Relaxed structures from a DFT study of interstitial H at the intrinsic stacking fault on (111) in AlN (F-43m)

They can include metastable forms and reference structures, such as a clean host or a free molecule. Learned potentials proposed many of the starting structures, and made any amorphous part.

A guest at one site (Al132HN132, charge +1), relaxed in r2SCAN:
265
Lattice="9.2705 -5.3523 0 0 10.7047 0 0 0 27.7095" pbc="T T T"
Al 7.725 -2.678 0.024
Al 3.09 -0.002 0.024
Al 6.18 -0.002 0.024
Al 1.545 2.674 0.024
Al 4.635 2.674 0.024
Al 7.726 2.674 0.024
Al 0 5.351 0.024
Al 3.09 5.35 0.024
Al 6.18 5.35 0.024
Al 1.545 8.027 0.024
Al 4.635 8.027 0.023
Al 0 10.703 0.024
N 4.635 -2.676 1.915
N 7.725 -2.676 1.916
N 0 0 1.916
N 3.09 0 1.915
N 6.18 0 1.915
N 1.545 2.676 1.916
N 4.635 2.676 1.916
N 7.726 2.676 1.916
N 0 5.352 1.916
N 3.09 5.352 1.916
N 6.18 5.352 1.916
N 1.545 8.028 1.916
Al 6.18 -3.568 2.543
Al 1.545 -0.892 2.543
Al 4.635 -0.892 2.543
Al 7.725 -0.892 2.543
Al 0 1.784 2.543
Al 3.09 1.784 2.543
Al 6.18 1.784 2.543
Al 1.545 4.46 2.543
Al 4.635 4.46 2.543
Al 7.725 4.46 2.543
Al 0 7.136 2.543
Al 3.09 7.136 2.543
N 6.18 -3.567 4.438
N 1.545 -0.891 4.438
N 4.635 -0.89 4.438
N 7.725 -0.891 4.438
N 0 1.785 4.438
N 3.09 1.786 4.438
N 6.18 1.786 4.438
N 1.545 4.462 4.438
N 4.635 4.462 4.438
N 7.725 4.462 4.438
N 0 7.138 4.438
N 3.09 7.138 4.438
Al 7.725 -4.459 5.062
Al 3.09 -1.782 5.061
Al 6.18 -1.782 5.061
Al 1.545 0.894 5.062
Al 4.635 0.894 5.062
Al 7.725 0.894 5.062
Al 0 3.57 5.061
Al 3.09 3.57 5.062
Al 6.18 3.57 5.062
Al 1.545 6.246 5.062
Al 4.635 6.246 5.062
Al 0 8.922 5.061
N 7.725 -4.457 6.96
N 3.09 -1.781 6.96
N 6.18 -1.781 6.96
N 1.545 0.895 6.96
N 4.635 0.895 6.961
N 7.725 0.895 6.96
N 0 3.571 6.959
N 3.09 3.571 6.961
N 6.18 3.571 6.961
N 1.545 6.247 6.96
N 4.635 6.248 6.96
N 0 8.924 6.959
Al 4.635 -2.672 7.579
Al 7.726 -2.673 7.579
Al 0 0.003 7.579
Al 3.09 0.003 7.58
Al 6.18 0.003 7.58
Al 1.545 2.679 7.58
Al 4.635 2.68 7.581
Al 7.725 2.679 7.58
Al 0 5.356 7.579
Al 3.09 5.356 7.58
Al 6.18 5.356 7.58
Al 1.544 8.032 7.579
N 4.635 -2.671 9.481
N 7.727 -2.671 9.48
N 0.001 0.005 9.48
N 3.09 0.004 9.481
N 6.18 0.004 9.481
N 1.546 2.681 9.481
N 4.635 2.681 9.484
N 7.725 2.681 9.481
N -0.001 5.358 9.48
N 3.091 5.357 9.483
N 6.18 5.357 9.483
N 1.544 8.034 9.48
Al 6.183 -3.561 10.094
Al 1.545 -0.887 10.098
Al 4.635 -0.887 10.099
Al 7.726 -0.887 10.098
Al 0.001 1.789 10.098
Al 3.09 1.787 10.098
Al 6.181 1.787 10.098
Al 1.543 4.466 10.096
Al 4.635 4.466 10.099
Al 7.727 4.466 10.096
Al -0.001 7.141 10.098
Al 3.088 7.143 10.095
N 6.184 -3.559 11.998
N 1.545 -0.886 12.002
N 4.635 -0.885 12.004
N 7.726 -0.886 12.002
N 0 1.79 12.001
N 3.089 1.788 12.002
N 6.181 1.788 12.002
N 1.542 4.467 11.999
N 4.635 4.468 12.013
N 7.729 4.467 11.999
N 0 7.142 12.001
N 3.086 7.146 11.998
Al 7.727 -4.454 12.616
Al 3.089 -1.776 12.618
Al 6.181 -1.776 12.618
Al 9.268 -1.779 12.618
Al 1.543 0.896 12.618
Al 4.635 0.897 12.619
Al 7.728 0.896 12.618
Al 3.08 3.57 12.604
Al 6.191 3.57 12.604
Al 1.543 6.251 12.616
Al 4.635 6.266 12.596
Al 0.002 8.926 12.618
N 7.726 -4.455 14.51
N 3.09 -1.778 14.511
N 6.18 -1.778 14.511
N 9.269 -1.779 14.511
N 1.544 0.898 14.512
N 4.635 0.902 14.517
N 7.727 0.898 14.512
N 3.086 3.578 14.504
N 6.184 3.578 14.504
N 1.545 6.249 14.51
N 4.635 6.274 14.496
N 0.001 8.925 14.511
Al 4.635 4.498 14.978
Al 6.188 -3.557 15.114
Al 1.547 -0.887 15.119
Al 4.635 -0.887 15.121
Al 7.724 -0.887 15.119
Al -0.001 1.79 15.121
Al 3.083 1.787 15.111
Al 6.187 1.787 15.111
Al 1.536 4.468 15.117
Al 7.735 4.468 15.117
Al 0 7.143 15.121
Al 3.083 7.147 15.114
H 4.636 3.36 16.713
N 1.56 -0.894 17.01
N 4.635 -0.893 17.011
N 7.71 -0.893 17.01
N 0.003 1.789 17.012
N 3.096 1.809 17.015
N 6.174 1.809 17.015
N 9.267 1.788 17.012
N 4.635 4.363 16.968
N 1.515 4.472 17.013
N 7.755 4.472 17.013
N 3.099 7.109 17.008
N 6.172 7.109 17.008
Al 7.738 -4.453 17.64
Al 6.173 -1.791 17.633
Al 9.243 -1.785 17.637
Al 1.543 0.886 17.634
Al 4.635 0.882 17.644
Al 7.727 0.886 17.634
Al 1.532 6.252 17.64
Al 4.635 6.265 17.644
Al 0.028 8.92 17.637
Al 3.097 8.914 17.633
Al 2.952 3.549 17.706
Al 6.318 3.549 17.707
N 6.178 -1.795 19.523
N 9.268 -1.789 19.528
N 1.547 0.888 19.525
N 4.635 0.888 19.527
N 7.724 0.888 19.525
N 1.544 6.241 19.528
N 4.635 6.216 19.511
N 7.726 6.241 19.528
N 0.003 8.916 19.528
N 3.093 8.909 19.523
N 3.08 3.565 19.55
N 6.19 3.565 19.55
Al 7.723 -2.68 20.169
Al 3.09 -0.009 20.164
Al 6.18 -0.009 20.164
Al 9.269 -0.005 20.167
Al 1.528 2.663 20.185
Al 4.635 2.665 20.174
Al 7.742 2.663 20.185
Al 3.081 5.352 20.179
Al 6.19 5.352 20.179
Al 1.547 8.024 20.169
Al 4.635 8.02 20.162
Al 0.002 10.7 20.167
N 4.635 8.019 22.047
N 7.725 -2.681 22.054
N 3.09 -0.006 22.05
N 6.18 -0.006 22.05
N 1.542 2.67 22.062
N 4.635 2.672 22.055
N 7.728 2.67 22.062
N 0 5.348 22.053
N 3.09 5.349 22.057
N 6.18 5.349 22.057
N 1.546 8.024 22.054
N -0.001 10.7 22.053
Al 9.267 -3.574 22.696
Al 4.635 -0.899 22.687
Al 7.725 -0.896 22.691
Al 3.09 1.777 22.693
Al 6.181 1.777 22.693
Al 1.544 4.456 22.695
Al 4.635 4.455 22.695
Al 7.727 4.456 22.695
Al 0.003 7.13 22.696
Al 3.09 7.133 22.693
Al 6.181 7.133 22.693
Al 1.545 9.808 22.691
N 9.269 -3.572 24.581
N 4.635 -0.897 24.574
N 7.726 -0.895 24.578
N 3.09 1.78 24.579
N 6.18 1.78 24.579
N 1.545 4.457 24.58
N 4.635 4.456 24.579
N 7.725 4.457 24.58
N 0.001 7.133 24.581
N 3.091 7.133 24.579
N 6.18 7.133 24.579
N 1.545 9.81 24.578
Al 6.18 -1.787 25.212
Al 1.545 0.889 25.214
Al 4.635 0.887 25.212
Al 7.726 0.889 25.214
Al -0.001 3.565 25.214
Al 3.09 3.564 25.214
Al 6.18 3.564 25.214
Al 1.546 6.241 25.215
Al 4.635 6.241 25.214
Al 7.725 6.241 25.215
Al 0 8.918 25.214
Al 3.09 8.918 25.212
N 6.18 -1.786 27.101
N 1.545 0.89 27.102
N 4.635 0.89 27.101
N 7.726 0.89 27.102
N 0 3.567 27.103
N 3.09 3.566 27.102
N 6.18 3.566 27.102
N 1.546 6.243 27.103
N 4.635 6.242 27.102
N 7.725 6.243 27.103
N 0 8.919 27.103
N 3.09 8.919 27.101

A guest at one site (Al132HN132, charge +1), relaxed in r2SCAN:
265
Lattice="9.2705 -5.3523 0 0 10.7047 0 0 0 27.7095" pbc="T T T"
Al 4.636 -2.676 0.021
Al 7.726 -2.676 0.021
Al 0 0 0.021
Al 3.091 0.001 0.021
Al 6.181 0.001 0.021
Al 1.545 2.677 0.021
Al 4.635 2.677 0.021
Al 7.725 2.677 0.021
Al 0 5.353 0.021
Al 3.09 5.353 0.021
Al 6.181 5.353 0.021
Al 1.546 8.029 0.021
N 4.636 -2.677 1.915
N 7.726 -2.677 1.915
N 0 -0.001 1.916
N 3.091 -0.001 1.916
N 6.181 -0.001 1.915
N 1.545 2.675 1.915
N 4.635 2.676 1.915
N 7.726 2.676 1.915
N 0 5.352 1.915
N 3.09 5.352 1.915
N 6.18 5.352 1.916
N 1.545 8.028 1.915
Al 6.181 -3.569 2.539
Al 1.546 -0.893 2.539
Al 4.636 -0.893 2.539
Al 7.726 -0.893 2.539
Al 0 1.783 2.539
Al 3.09 1.783 2.539
Al 6.181 1.783 2.539
Al 1.545 4.459 2.539
Al 4.635 4.46 2.539
Al 7.726 4.459 2.539
Al 0 7.136 2.538
Al 3.091 7.136 2.539
N 4.636 -0.894 4.437
N 7.726 -0.895 4.436
N 0 1.781 4.436
N 3.091 1.782 4.437
N 6.181 1.782 4.436
N 1.545 4.458 4.436
N 4.635 4.458 4.437
N 7.726 4.458 4.436
N 0 7.134 4.436
N 3.09 7.135 4.436
N 6.181 7.134 4.437
N 1.546 9.811 4.436
Al 6.181 -1.786 5.057
Al 1.546 0.89 5.056
Al 4.636 0.89 5.056
Al 7.726 0.89 5.055
Al 0 3.565 5.056
Al 3.09 3.566 5.057
Al 6.18 3.566 5.056
Al 1.545 6.242 5.055
Al 4.635 6.243 5.056
Al 7.726 6.242 5.056
Al 0 8.918 5.055
Al 3.091 8.919 5.056
N 6.181 -1.788 6.958
N 1.546 0.888 6.957
N 4.637 0.89 6.957
N 7.726 0.888 6.956
N 0 3.562 6.956
N 3.09 3.565 6.958
N 6.18 3.565 6.957
N 1.545 6.24 6.956
N 4.634 6.242 6.957
N 7.725 6.241 6.957
N 0 8.917 6.956
N 3.091 8.918 6.957
Al 7.726 -2.681 7.576
Al 3.093 -0.002 7.572
Al 6.182 -0.004 7.575
Al 1.546 2.672 7.576
Al 4.636 2.673 7.575
Al 7.725 2.672 7.57
Al 0 5.345 7.569
Al 3.09 5.349 7.575
Al 6.178 5.35 7.572
Al 1.546 8.024 7.57
Al 4.636 8.026 7.575
Al 0 10.702 7.572
N 7.726 -2.683 9.48
N 3.095 -0.002 9.476
N 6.183 -0.004 9.478
N 1.546 2.669 9.48
N 4.636 2.673 9.479
N 7.726 2.671 9.475
N 0 5.34 9.472
N 3.089 5.348 9.478
N 6.177 5.35 9.476
N 1.545 8.023 9.475
N 4.635 8.025 9.479
N 0 10.699 9.477
Al 1.553 -0.894 10.078
Al 4.638 -0.896 10.094
Al 7.726 -0.899 10.094
Al 0 1.779 10.095
Al 3.093 1.781 10.094
Al 6.179 1.779 10.093
Al 1.546 4.453 10.093
Al 4.633 4.457 10.094
Al 7.719 4.458 10.078
Al 0 7.12 10.07
Al 3.092 7.131 10.093
Al 6.179 7.133 10.094
N 4.637 -0.896 11.998
N 7.727 -0.897 11.999
N 0 1.775 12.004
N 3.092 1.779 12
N 6.18 1.78 11.998
N 1.544 4.455 11.999
N 4.634 4.457 11.998
N 7.724 4.451 11.99
N 0.001 7.111 11.983
N 3.091 7.132 11.998
N 6.18 7.131 12
N 1.547 9.803 11.99
Al 0 8.885 12.49
Al 6.183 -1.788 12.616
Al 1.552 0.889 12.61
Al 4.636 0.887 12.619
Al 7.719 0.883 12.611
Al 0 3.563 12.619
Al 3.088 3.565 12.616
Al 6.172 3.561 12.613
Al 1.553 6.235 12.611
Al 4.635 6.239 12.619
Al 7.719 6.242 12.61
Al 3.099 8.914 12.613
H 0 10.028 14.225
N 3.12 -1.794 14.508
N 6.197 -1.782 14.506
N 1.538 0.868 14.513
N 4.631 0.888 14.51
N 7.734 0.92 14.505
N 0 3.569 14.509
N 3.075 3.571 14.506
N 6.151 3.558 14.508
N 4.64 6.241 14.51
N 7.733 6.22 14.513
N 1.537 6.273 14.505
N 0.001 9.021 14.466
Al 6.181 -3.56 15.13
Al 4.663 -0.892 15.133
Al 7.733 -0.885 15.129
Al 0.001 1.794 15.145
Al 3.091 1.792 15.13
Al 6.166 1.779 15.136
Al 1.538 4.468 15.129
Al 4.608 4.46 15.133
Al 0 7.116 15.141
Al 3.105 7.131 15.136
Al 1.685 -0.872 15.206
Al 7.586 4.48 15.206
N 6.185 -3.564 17.012
N 1.556 -0.891 17.042
N 4.638 -0.89 17.015
N 7.729 -0.879 17.01
N 0 1.787 17.021
N 3.086 1.788 17.012
N 6.177 1.789 17.016
N 1.542 4.473 17.01
N 4.633 4.463 17.015
N 7.715 4.461 17.042
N 3.094 7.141 17.016
N 0 7.166 16.998
Al 6.186 -1.778 17.643
Al 4.632 0.895 17.645
Al 7.722 0.902 17.642
Al 0 3.578 17.645
Al 3.084 3.575 17.643
Al 4.639 6.247 17.645
Al 1.549 6.254 17.642
Al 7.725 -4.446 17.66
Al 3.109 -1.789 17.666
Al 1.546 0.907 17.66
Al 6.162 3.563 17.666
Al 0 8.932 17.665
N 7.726 -4.455 19.539
N 3.094 -1.781 19.542
N 6.183 -1.779 19.529
N 1.545 0.897 19.539
N 4.634 0.896 19.531
N 7.728 0.901 19.526
N 0 3.574 19.53
N 3.088 3.573 19.529
N 6.177 3.571 19.542
N 4.637 6.249 19.531
N 1.543 6.253 19.526
N 0 8.927 19.54
Al 4.641 -2.673 20.174
Al 7.727 -2.669 20.173
Al 0 0.007 20.179
Al 3.092 0.005 20.175
Al 6.181 0.006 20.167
Al 1.544 2.683 20.173
Al 4.63 2.679 20.174
Al 7.724 2.68 20.176
Al 0 5.358 20.168
Al 3.09 5.358 20.167
Al 6.179 5.357 20.175
Al 1.547 8.033 20.176
N 4.638 -2.673 22.059
N 7.726 -2.672 22.058
N 0 0.003 22.062
N 3.091 0.003 22.06
N 6.181 0.004 22.054
N 1.545 2.68 22.058
N 4.633 2.679 22.058
N 7.725 2.679 22.059
N 0 5.357 22.054
N 3.09 5.357 22.054
N 6.18 5.356 22.06
N 1.546 8.032 22.059
Al 6.182 -3.565 22.694
Al 1.546 -0.889 22.695
Al 4.637 -0.889 22.692
Al 7.726 -0.888 22.691
Al 0 1.788 22.694
Al 3.089 1.787 22.694
Al 6.179 1.787 22.692
Al 1.545 4.465 22.691
Al 4.634 4.464 22.692
Al 7.725 4.463 22.695
Al 0 7.14 22.693
Al 3.092 7.14 22.692
N 6.181 -3.566 24.582
N 1.546 -0.89 24.582
N 4.636 -0.89 24.58
N 7.726 -0.889 24.579
N 0 1.786 24.582
N 3.09 1.786 24.582
N 6.18 1.786 24.58
N 1.545 4.463 24.579
N 4.635 4.463 24.58
N 7.725 4.462 24.582
N 0 7.139 24.581
N 3.091 7.139 24.58
Al 7.726 -4.458 25.213
Al 3.091 -1.782 25.212
Al 6.181 -1.782 25.212
Al 1.545 0.894 25.213
Al 4.635 0.894 25.212
Al 7.725 0.894 25.211
Al 0 3.571 25.211
Al 3.09 3.571 25.212
Al 6.18 3.57 25.212
Al 1.546 6.247 25.211
Al 4.636 6.246 25.212
Al 0 8.922 25.213
N 7.726 -4.46 27.104
N 3.091 -1.783 27.103
N 6.181 -1.783 27.103
N 1.545 0.893 27.104
N 4.635 0.893 27.103
N 7.726 0.893 27.103
N 0 3.569 27.103
N 3.09 3.569 27.103
N 6.18 3.569 27.103
N 1.545 6.245 27.103
N 4.636 6.245 27.103
N 0 8.921 27.103

A guest at one site (Al132HN132, charge +1), relaxed in r2SCAN:
265
Lattice="9.2705 -5.3523 0 0 10.7047 0 0 0 27.7095" pbc="T T T"
Al 7.725 -2.681 0.026
Al 3.09 -0.006 0.025
Al 6.181 -0.005 0.026
Al 1.545 2.671 0.026
Al 4.635 2.671 0.026
Al 7.726 2.672 0.026
Al 0.001 5.348 0.027
Al 3.09 5.348 0.026
Al 6.179 5.348 0.027
Al 1.545 8.024 0.024
Al 4.635 8.024 0.024
Al -0.001 10.7 0.026
N 7.725 -2.678 1.915
N 3.09 -0.003 1.914
N 6.181 -0.003 1.915
N 1.545 2.673 1.915
N 4.635 2.673 1.915
N 7.726 2.674 1.915
N 0.001 5.35 1.916
N 3.09 5.35 1.915
N 6.18 5.35 1.916
N 1.545 8.026 1.914
N 4.635 8.026 1.914
N 0 10.702 1.915
Al 4.635 -0.894 2.546
Al 7.726 -0.894 2.546
Al 0 1.782 2.546
Al 3.09 1.781 2.546
Al 6.181 1.782 2.546
Al 1.545 4.458 2.546
Al 4.635 4.458 2.546
Al 7.725 4.458 2.546
Al 0 7.134 2.546
Al 3.09 7.134 2.545
Al 6.18 7.134 2.546
Al 1.545 9.81 2.546
N 6.18 -3.568 4.438
N 1.545 -0.892 4.438
N 4.635 -0.892 4.438
N 7.726 -0.892 4.439
N 0 1.784 4.439
N 3.09 1.784 4.438
N 6.18 1.784 4.439
N 1.545 4.46 4.439
N 4.635 4.46 4.439
N 7.725 4.46 4.439
N 0 7.137 4.438
N 3.09 7.137 4.438
Al 7.725 -4.46 5.065
Al 3.09 -1.783 5.065
Al 6.18 -1.784 5.065
Al 1.545 0.893 5.066
Al 4.635 0.893 5.066
Al 7.726 0.892 5.065
Al 0 3.569 5.066
Al 3.09 3.568 5.066
Al 6.18 3.569 5.066
Al 1.545 6.245 5.065
Al 4.635 6.245 5.065
Al 0 8.921 5.065
N 7.725 -4.458 6.961
N 3.09 -1.781 6.961
N 6.18 -1.781 6.96
N 1.545 0.895 6.961
N 4.635 0.895 6.961
N 7.726 0.895 6.961
N 0 3.571 6.961
N 3.09 3.571 6.962
N 6.18 3.571 6.961
N 1.545 6.247 6.961
N 4.635 6.247 6.961
N 0 8.923 6.96
Al 4.635 -2.673 7.584
Al 7.725 -2.673 7.584
Al 0 0.003 7.584
Al 3.09 0.004 7.585
Al 6.18 0.003 7.584
Al 1.545 2.679 7.585
Al 4.635 2.679 7.585
Al 7.725 2.679 7.584
Al 0 5.355 7.585
Al 3.09 5.355 7.585
Al 6.18 5.355 7.585
Al 1.545 8.032 7.584
N 4.635 -2.67 9.482
N 7.726 -2.671 9.482
N 0 0.005 9.482
N 3.09 0.006 9.484
N 6.18 0.005 9.482
N 1.545 2.682 9.485
N 4.635 2.682 9.485
N 7.725 2.681 9.482
N 0.001 5.357 9.484
N 3.09 5.358 9.485
N 6.179 5.357 9.484
N 1.545 8.035 9.482
Al 6.181 -3.562 10.101
Al 1.545 -0.886 10.103
Al 4.635 -0.886 10.103
Al 7.725 -0.886 10.101
Al 0 1.789 10.102
Al 3.09 1.79 10.105
Al 6.18 1.789 10.102
Al 1.545 4.466 10.105
Al 4.635 4.466 10.105
Al 7.726 4.466 10.101
Al -0.001 7.143 10.101
Al 3.09 7.143 10.101
N 6.181 -3.559 12.002
N 1.545 -0.884 12.004
N 4.635 -0.884 12.004
N 7.725 -0.884 12.002
N 0 1.791 12.004
N 3.09 1.793 12.01
N 6.18 1.791 12.004
N 9.269 1.793 12.002
N 1.545 4.468 12.009
N 4.635 4.468 12.009
N 7.726 4.468 12.002
N 3.09 7.146 12.002
Al 7.725 -4.453 12.62
Al 3.09 -1.775 12.621
Al 6.18 -1.776 12.62
Al 9.267 -1.778 12.617
Al 1.544 0.899 12.622
Al 4.637 0.899 12.622
Al 7.726 0.9 12.62
Al 3.09 3.577 12.625
Al 6.184 3.575 12.617
Al 1.544 6.257 12.616
Al 4.636 6.257 12.616
Al 0 8.929 12.62
N 7.725 -4.451 14.513
N 3.09 -1.773 14.513
N 6.179 -1.774 14.513
N 9.264 -1.776 14.509
N 1.544 0.902 14.517
N 4.636 0.902 14.517
N 7.726 0.901 14.513
N 3.09 3.58 14.53
N 6.187 3.576 14.509
N 1.544 6.26 14.508
N 4.637 6.26 14.508
N 0.001 8.931 14.513
Al 6.183 -3.556 15.118
Al 9.267 -3.559 15.118
Al 1.545 -0.885 15.119
Al 4.635 -0.885 15.119
Al 7.721 -0.882 15.12
Al 3.09 1.785 15.111
Al 6.183 1.794 15.118
Al 9.268 1.797 15.118
Al 1.528 4.48 15.095
Al 4.652 4.48 15.095
Al 7.729 4.471 15.12
Al 3.09 7.148 15.116
N 6.182 -3.557 17.012
N 9.269 -3.557 17.013
N 1.547 -0.881 17.014
N 4.633 -0.881 17.014
N 7.722 -0.882 17.014
N 3.09 1.805 17.024
N 6.182 1.795 17.013
N 9.269 1.795 17.012
N 1.526 4.482 16.995
N 4.654 4.482 16.995
N 7.728 4.47 17.014
N 3.09 7.144 17.011
Al 3.09 3.627 17.455
Al 7.725 -4.452 17.624
Al 3.09 -1.776 17.623
Al 6.179 -1.776 17.623
Al 9.259 -1.777 17.621
Al 1.532 0.896 17.618
Al 4.649 0.896 17.618
Al 7.726 0.9 17.624
Al 6.192 3.575 17.621
Al 1.54 6.263 17.615
Al 4.641 6.263 17.615
Al 0.002 8.929 17.623
H 3.09 2.509 19.087
N 7.728 -4.459 19.525
N 6.168 -1.789 19.523
N 9.25 -1.778 19.526
N 1.549 0.906 19.528
N 4.632 0.905 19.528
N 7.723 0.893 19.525
N 3.09 3.465 19.489
N 6.201 3.574 19.526
N 1.552 6.217 19.518
N 4.628 6.217 19.518
N 0.012 8.916 19.523
N 3.09 8.916 19.523
Al 7.703 -2.68 20.161
Al 3.09 -0.013 20.167
Al 6.184 -0.01 20.159
Al 9.259 0.003 20.162
Al 1.425 2.647 20.225
Al 4.756 2.647 20.225
Al 7.748 2.673 20.161
Al 9.267 5.342 20.159
Al 3.09 5.369 20.156
Al 6.192 5.355 20.162
Al 1.551 8.02 20.156
Al 4.63 8.02 20.156
N 6.179 -0.008 22.049
N 3.09 5.319 22.026
N 1.547 8.014 22.045
N 4.633 8.014 22.045
N 0.001 10.697 22.049
N 7.724 -2.684 22.051
N 3.09 -0.008 22.05
N 1.536 2.668 22.072
N 4.644 2.668 22.072
N 7.727 2.669 22.051
N 0 5.346 22.05
N 6.181 5.346 22.05
Al 9.255 -3.584 22.706
Al 4.635 -0.904 22.687
Al 7.725 -0.9 22.689
Al 3.09 1.769 22.697
Al 6.196 1.768 22.706
Al 1.537 4.456 22.697
Al 4.644 4.456 22.697
Al 7.726 4.452 22.689
Al 0.002 7.129 22.69
Al 3.09 7.123 22.681
Al 6.179 7.129 22.69
Al 1.545 9.8 22.687
N 9.268 -3.577 24.584
N 4.635 -0.901 24.573
N 7.726 -0.899 24.576
N 3.09 1.776 24.578
N 6.183 1.775 24.584
N 1.546 4.454 24.577
N 4.634 4.454 24.577
N 7.725 4.454 24.576
N 0.001 7.13 24.576
N 3.09 7.123 24.567
N 6.18 7.13 24.576
N 1.545 9.804 24.573
Al 6.181 -1.791 25.213
Al 1.545 0.882 25.215
Al 4.636 0.882 25.215
Al 7.729 0.884 25.217
Al -0.001 3.562 25.216
Al 3.09 3.561 25.216
Al 6.181 3.562 25.216
Al 1.545 6.238 25.214
Al 4.636 6.238 25.214
Al 7.722 6.236 25.217
Al 0 8.914 25.213
Al 3.09 8.911 25.208
N 6.181 -1.789 27.1
N 1.545 0.886 27.101
N 4.635 0.886 27.101
N 7.727 0.887 27.103
N 0.001 3.563 27.102
N 3.09 3.563 27.101
N 6.18 3.563 27.102
N 1.546 6.24 27.1
N 4.635 6.24 27.1
N 7.724 6.239 27.103
N 0 8.916 27.1
N 3.09 8.914 27.096
